Relaxed point defects in Ti2TaC2 (C2/c)

Each is one defect in a periodic cell, named by the atoms that it adds and removes. Nearby atoms may have rearranged, and its site needn't be the most stable one. Unless it was free, the lattice is the bulk crystal's, which may come from another functional.

One interstitial Mn atom (C28MnTa14Ti28, net moment 1.8 μB), relaxed in r2SCAN with the lattice free:
71
Lattice="-0.0027 -9.3068 0.002 -6.285 4.6527 -5.0651 -0.1662 0.0032 -15.1953" pbc="T T T"
C -3.331 -3.826 -17.71
C -3.341 -0.82 -17.697
C -5.994 0.79 -17.717
C -6.015 3.87 -17.701
Ti -2.405 -2.346 -16.453
Ti -5.058 2.31 -16.471
Ti -2.454 -5.268 -16.418
Ta -5.105 -3.993 -16.438
Ti -5.102 -0.656 -16.44
Ta -2.452 0.617 -16.416
C -4.184 -5.439 -15.187
C -1.52 -3.849 -15.171
C -1.491 -0.809 -15.177
C -4.207 0.792 -15.171
Ti -0.629 -8.649 -13.922
Ti -3.286 -6.956 -13.908
Ta -0.623 -5.3 -13.922
Ti -3.285 -4.005 -13.911
Ti -5.956 -2.304 -13.912
Ti -0.615 -2.305 -13.92
Ta -3.282 -0.643 -13.91
Ti -5.95 0.649 -13.923
Ta -5.949 4.008 -13.927
C -5.029 -3.865 -12.659
C -2.364 0.795 -12.659
C -2.389 -5.443 -12.642
C -5.046 -0.785 -12.643
Ti -1.473 -6.996 -11.384
Ti -4.133 -5.309 -11.389
Ta -1.475 -4.015 -11.384
Ti -1.473 -0.635 -11.385
Ta -4.13 0.662 -11.392
Ti -4.202 -2.342 -11.338
C -0.587 -8.511 -10.107
C -0.562 -5.443 -10.123
C -3.244 -3.863 -10.113
C -3.217 -0.78 -10.133
C -5.897 0.828 -10.115
C -5.884 3.834 -10.13
Ti -4.96 -4.051 -8.851
Ta -2.325 -5.295 -8.845
Ti -2.356 -2.304 -8.844
Ta -4.944 -0.583 -8.846
Ti -2.317 0.656 -8.848
Ti -5.014 2.357 -8.838
C -4.096 -5.463 -7.557
C -1.427 -3.841 -7.601
C -1.451 -0.814 -7.595
C -4.068 0.836 -7.562
Ta -0.506 -8.702 -6.356
Ti -0.503 -5.253 -6.356
Ti -5.851 -2.34 -6.36
Ti -3.168 -6.989 -6.286
Ta -3.186 -4.025 -6.303
Ti -0.54 -2.345 -6.301
Ti -3.187 -0.621 -6.309
Ta -5.864 0.633 -6.32
Ti -5.863 4.027 -6.317
C -4.989 -3.826 -5.069
C -4.965 -0.81 -5.073
C -2.239 -5.481 -5.022
C -2.263 0.85 -5.005
Ti -0.679 -6.958 -4.269
Ta -4.119 -5.256 -3.766
Ti -1.389 -4.054 -3.781
Ti -4.051 -2.301 -3.798
Ta -1.388 -0.596 -3.783
Ti -4.11 0.611 -3.764
Mn -2.336 -6.983 -3.192
C -0.481 -8.473 -2.564
C -0.492 -5.468 -2.56
